Relaxed structures: Mg14InBi

One point defect at a time was put into Mg14InBi: Mg vacancy (next to 12 Mg); Mg vacancy (next to 1 Bi, 1 In and 10 Mg). The perfect cell has 48 atoms. Its lattice was held, and the atoms relaxed.

Mg14InBi (P-6m2), relaxed in r2SCAN:
{"group": "P-6m2", "cell": {"a": 6.437, "c": 10.237}, "sites": [["Bi", "1f", "2/3", "1/3", 0.5], ["In", "1e", "2/3", "1/3", 0], ["Mg", "2g", 0, 0, 0.2502], ["Mg", "3j", 0.1663, 0.3326, 0], ["Mg", "3k", 0.1664, 0.3327, 0.5], ["Mg", "6n", 0.0076, 0.5038, 0.2455]]}

Mg14InBi (P-6m2), relaxed in PBEsol:
{"group": "P-6m2", "cell": {"a": 6.432, "c": 10.208}, "sites": [["Bi", "1f", "2/3", "1/3", 0.5], ["In", "1e", "2/3", "1/3", 0], ["Mg", "2g", 0, 0, 0.2504], ["Mg", "3j", 0.166, 0.332, 0], ["Mg", "3k", 0.1663, 0.3327, 0.5], ["Mg", "6n", 0.0077, 0.5038, 0.2456]]}

A neutral Mg vacancy (next to 12 Mg) in Mg14InBi (P-6m2), 48-atom cell, relaxed in r2SCAN:
{"group": "P31m", "cell": {"a": 11.149, "c": 10.237}, "sites": [["Bi", "3c", 0, 0.6702, 0.4993], ["In", "3c", 0, 0.6702, 0.0009], ["Mg", "1a", 0, 0, 0.7498], ["Mg", "2b", "1/3", "2/3", 0.2506], ["Mg", "2b", "1/3", "2/3", 0.7494], ["Mg", "3c", 0, 0.1648, 0.002], ["Mg", "3c", 0, 0.1651, 0.4975], ["Mg", "3c", 0, 0.498, 0.7547], ["Mg", "3c", 0, 0.4986, 0.2454], ["Mg", "6d", 0.1608, 0.333, 0.2459], ["Mg", "6d", 0.1618, 0.3333, 0.7544], ["Mg", "6d", 0.1662, 0.5002, 0.5001], ["Mg", "6d", 0.1668, 0.5006, 0.9999]]}

A neutral Mg vacancy (next to 12 Mg) in Mg14InBi (P-6m2), 48-atom cell, relaxed in PBEsol:
{"group": "P31m", "cell": {"a": 11.14, "c": 10.208}, "sites": [["Bi", "3c", 0, 0.6694, 0.4999], ["In", "3c", 0, 0.6697, 0.0005], ["Mg", "1a", 0, 0, 0.7492], ["Mg", "2b", "1/3", "2/3", 0.2508], ["Mg", "2b", "1/3", "2/3", 0.7493], ["Mg", "3c", 0, 0.1639, 0.0024], ["Mg", "3c", 0, 0.1645, 0.4969], ["Mg", "3c", 0, 0.4977, 0.7547], ["Mg", "3c", 0, 0.498, 0.2456], ["Mg", "6d", 0.161, 0.3319, 0.246], ["Mg", "6d", 0.1617, 0.3328, 0.7542], ["Mg", "6d", 0.1664, 0.5, 0.5002], ["Mg", "6d", 0.1673, 0.5005, 0.9999]]}

A neutral Mg vacancy (next to 1 Bi, 1 In and 10 Mg) in Mg14InBi (P-6m2), 48-atom cell, relaxed in r2SCAN:
47
Lattice="0 0 -10.2375 9.6553 5.5745 0 9.6553 -5.5745 0" pbc="T T T"
Mg 11.233 -4.583 -10.167
Mg 12.804 -1.863 -10.167
Mg 4.817 0.935 -10.23
Mg 4.876 -2.804 -7.721
Mg 8.071 -2.805 -7.737
Mg 14.414 -2.797 -7.708
Mg 6.436 0 -7.677
Mg 9.683 -0.012 -7.737
Mg 12.892 0.004 -7.672
Mg 16.103 0.04 -7.717
Mg 3.192 0.065 -7.708
Mg 8.085 2.753 -7.721
Mg 11.236 2.758 -7.717
Mg 9.661 5.556 -7.672
Mg 11.254 -4.612 -5.158
Bi 9.67 -1.866 -5.164
Mg 12.839 -1.866 -5.158
Mg 8.058 -4.643 -5.122
Mg 6.449 -1.857 -5.121
Mg 4.813 0.937 -5.116
Mg 8.051 0.918 -5.121
Mg 11.268 0.918 -5.122
Mg 14.482 0.916 -5.119
Bi 6.454 3.709 -5.094
Mg 9.666 3.723 -5.119
Bi 12.889 3.705 -5.094
Mg 0.016 0.005 -2.559
Mg 6.413 0.014 -2.559
Mg 12.877 -0.016 -2.559
Mg 8.025 -2.792 -2.539
Mg 11.292 -2.803 -2.515
Mg 14.429 -2.787 -2.505
Mg 3.191 0.047 -2.505
Mg 9.649 0.021 -2.539
Mg 16.103 0.049 -2.518
Mg 8.087 2.768 -2.516
Mg 11.228 2.753 -2.518
Mg 14.52 2.761 -2.516
Mg 8.059 -4.638 -0.003
In 3.22 -1.855 0
Mg 6.444 -1.855 -0.003
In 9.654 -1.857 -0.031
Mg 8.047 0.921 -0.003
Mg 11.264 0.915 -0.003
Mg 14.478 0.913 -0.003
In 6.435 3.713 0
Mg 9.666 3.729 -0.003

A neutral Mg vacancy (next to 1 Bi, 1 In and 10 Mg) in Mg14InBi (P-6m2), 48-atom cell, relaxed in PBEsol:
47
Lattice="0 0 -10.2079 9.6474 5.5699 0 9.6474 -5.5699 0" pbc="T T T"
In 3.219 -1.85 -10.207
Mg 4.816 0.933 -10.2
In 6.427 3.707 -10.207
Mg 11.218 -4.575 -10.134
Mg 12.787 -1.858 -10.134
Mg 4.874 -2.803 -7.697
Mg 8.079 -2.806 -7.715
Mg 14.401 -2.795 -7.686
Mg 6.432 0 -7.651
Mg 9.685 -0.024 -7.715
Mg 16.091 0.04 -7.695
Mg 3.189 0.066 -7.686
Mg 8.08 2.75 -7.697
Mg 11.226 2.755 -7.695
Mg 12.878 0.004 -7.647
Mg 9.651 5.555 -7.647
Bi 9.66 -1.864 -5.151
Mg 8.049 -4.64 -5.105
Mg 11.244 -4.604 -5.148
Mg 6.444 -1.858 -5.107
Mg 12.825 -1.866 -5.148
Mg 4.81 0.936 -5.1
Mg 8.047 0.918 -5.107
Mg 11.259 0.919 -5.105
Mg 14.47 0.914 -5.103
Bi 6.449 3.704 -5.079
Mg 9.659 3.722 -5.103
Bi 12.88 3.702 -5.079
Mg 0.016 0.008 -2.554
Mg 6.407 0.014 -2.554
Mg 12.865 -0.018 -2.554
Mg 8.018 -2.792 -2.532
Mg 11.282 -2.8 -2.51
Mg 14.416 -2.786 -2.498
Mg 3.189 0.048 -2.498
Mg 9.643 0.022 -2.532
Mg 16.089 0.045 -2.512
Mg 8.082 2.766 -2.508
Mg 11.221 2.754 -2.512
Mg 14.508 2.758 -2.508
Mg 8.051 -4.638 -0.005
Mg 6.439 -1.85 0
In 9.641 -1.853 -0.037
Mg 8.038 0.919 0
Mg 11.258 0.916 -0.005
Mg 14.46 0.909 -0.004
Mg 9.659 3.732 -0.004
